Relaxed structures: Fm-3m Pt(111) on Pnma ThS2(001)

9 cells of Pt(111) on 2 of ThS2(001), with [1-10] along [1-10]; the film is strained by +2.7% and +0.5% in the plane and −1.9% along its normal. The learned potential PET-MAD placed the film on the substrate, for up to three pairs of terminations. DFT then relaxed up to 6 Å on each side of the interface, with the rest of the substrate held and the rest of the film rigid, and the same atoms of each slab alone.

The interface (Pt54S48Th24), relaxed in r2SCAN+rVV10:
126
Lattice="4.2853 7.2693 0 -4.2853 7.2693 0 0 0 51.2" pbc="T T F"
S 1.069 3.367 6.804
S 1.069 10.636 6.804
S -1.075 6.24 7.526
S 3.211 6.24 7.526
Th -1.076 1.849 7.652
Th -1.076 9.118 7.652
S -3.215 8.184 9.111
S 1.07 8.184 9.111
Th 1.063 5.428 9.204
Th 1.063 12.698 9.204
S -1.074 3.477 9.854
S -1.074 10.746 9.854
S -1.072 7.063 11.29
S 3.213 7.063 11.29
Th -3.214 9.051 11.737
Th 1.071 9.051 11.737
S 1.071 4.651 12.068
S 1.071 11.92 12.068
S -1.071 2.619 13.275
S -1.071 9.888 13.275
Th -1.071 5.446 13.694
Th -1.071 12.715 13.694
S -3.214 7.479 14.099
S 1.071 7.479 14.099
S 1.071 3.844 15.556
S 1.071 11.113 15.556
Th -1.071 9.081 15.962
Th 3.214 9.081 15.962
S -1.071 6.253 16.38
S 3.214 6.253 16.38
S -3.214 8.285 17.588
S 1.071 8.285 17.588
Th -3.214 5.458 18.006
Th 1.071 5.458 18.006
S -1.071 3.425 18.412
S -1.071 10.695 18.412
S -1.071 7.06 19.868
S 3.214 7.06 19.868
Th 1.071 1.823 20.274
Th 1.071 9.092 20.274
S 1.071 4.651 20.692
S 1.071 11.92 20.692
S -1.071 2.619 21.9
S -1.071 9.888 21.9
Th -1.071 5.446 22.318
Th -1.071 12.715 22.318
S -3.214 7.479 22.724
S 1.071 7.479 22.724
S 1.071 3.844 24.18
S 1.071 11.113 24.18
Th -1.071 9.081 24.586
Th 3.214 9.081 24.586
S -1.071 6.253 25.004
S 3.214 6.253 25.004
S -3.214 8.285 26.212
S 1.071 8.285 26.212
Th 1.071 5.436 26.608
Th -3.214 5.476 26.595
S -1.068 3.41 27.043
S -1.076 10.68 27.043
S -1.126 7.105 28.44
S 3.262 7.104 28.441
Th 1.068 9.127 28.897
Th 1.067 1.812 28.977
S 1.068 11.87 29.214
S 1.067 4.551 29.264
S -1.156 2.583 30.775
Th -1.124 5.432 30.817
S -0.995 9.849 30.774
Th -1.026 12.699 30.817
S 1.068 7.22 30.992
S -3.221 7.382 31.344
Pt -0.406 9.832 33.067
Pt 2.53 9.832 33.067
Pt 1.062 7.418 33.244
Pt 1.061 12.174 33.24
Pt -1.778 7.4 33.268
Pt 3.903 7.4 33.268
Pt 1.062 2.568 33.39
Pt -0.324 4.942 33.411
Pt 2.447 4.942 33.41
Pt 1.061 10.49 35.384
Pt -0.397 8.118 35.467
Pt 2.519 8.118 35.467
Pt -0.404 3.259 35.591
Pt -1.823 5.707 35.581
Pt 1.061 5.749 35.637
Pt -3.225 8.121 35.596
Pt -1.76 10.529 35.591
Pt -0.342 12.976 35.581
Pt -1.828 4.039 37.743
Pt 1.06 8.9 37.684
Pt -0.339 11.308 37.743
Pt -0.388 1.629 37.787
Pt 1.06 4.055 37.781
Pt -3.226 6.474 37.792
Pt -0.383 6.497 37.787
Pt 2.502 6.497 37.787
Pt -1.778 8.898 37.786
Pt 1.06 2.397 39.967
Pt -0.369 4.82 39.967
Pt 2.488 4.82 39.967
Pt -1.797 7.243 39.967
Pt 1.06 7.243 39.967
Pt 3.917 7.243 39.967
Pt -0.369 9.666 39.967
Pt 2.488 9.666 39.967
Pt 1.06 12.089 39.967
Pt -0.366 3.195 42.169
Pt -1.794 5.618 42.169
Pt 1.063 5.618 42.169
Pt -3.223 8.041 42.169
Pt -0.366 8.041 42.169
Pt 2.491 8.041 42.169
Pt -1.794 10.464 42.169
Pt 1.063 10.464 42.169
Pt -0.366 12.887 42.169
Pt -0.363 1.571 44.412
Pt -1.791 3.995 44.412
Pt 1.066 3.995 44.412
Pt -3.22 6.418 44.412
Pt -0.363 6.418 44.412
Pt 2.494 6.418 44.412
Pt -1.791 8.841 44.412
Pt 1.066 8.841 44.412
Pt -0.363 11.264 44.412

The strained slab of Fm-3m Pt(111) alone (Pt54), relaxed in r2SCAN+rVV10:
54
Lattice="4.2853 7.2693 0 -4.2853 7.2693 0 0 0 25.6" pbc="T T F"
Pt 1.062 2.562 7.267
Pt -0.366 4.985 7.267
Pt 2.492 4.985 7.267
Pt -1.794 7.408 7.267
Pt 1.063 7.409 7.267
Pt 3.919 7.408 7.267
Pt -0.366 9.831 7.267
Pt 2.492 9.831 7.267
Pt 1.063 12.255 7.267
Pt -0.368 3.336 9.517
Pt -1.796 5.76 9.517
Pt 1.06 5.759 9.516
Pt -3.225 8.182 9.516
Pt -0.368 8.183 9.517
Pt 2.489 8.182 9.517
Pt -1.797 10.606 9.517
Pt 1.06 10.606 9.516
Pt -0.368 13.028 9.517
Pt -0.369 1.689 11.708
Pt -1.798 4.112 11.708
Pt 1.059 4.113 11.708
Pt -3.226 6.536 11.708
Pt -0.369 6.536 11.708
Pt 2.487 6.535 11.708
Pt -1.798 8.959 11.707
Pt 1.059 8.959 11.708
Pt -0.369 11.382 11.708
Pt 1.059 2.449 13.901
Pt -0.369 4.872 13.901
Pt 2.487 4.872 13.901
Pt -1.798 7.295 13.901
Pt 1.059 7.295 13.901
Pt 3.916 7.295 13.901
Pt -0.369 9.718 13.901
Pt 2.487 9.718 13.901
Pt 1.059 12.141 13.901
Pt -0.367 3.246 16.104
Pt -1.795 5.669 16.104
Pt 1.062 5.669 16.104
Pt -3.224 8.092 16.104
Pt -0.367 8.092 16.104
Pt 2.49 8.092 16.104
Pt -1.795 10.515 16.104
Pt 1.062 10.515 16.104
Pt -0.367 12.939 16.104
Pt -0.363 1.623 18.346
Pt -1.792 4.046 18.346
Pt 1.065 4.046 18.346
Pt -3.22 6.469 18.346
Pt -0.363 6.469 18.346
Pt 2.494 6.469 18.346
Pt -1.792 8.892 18.346
Pt 1.065 8.892 18.346
Pt -0.363 11.315 18.346
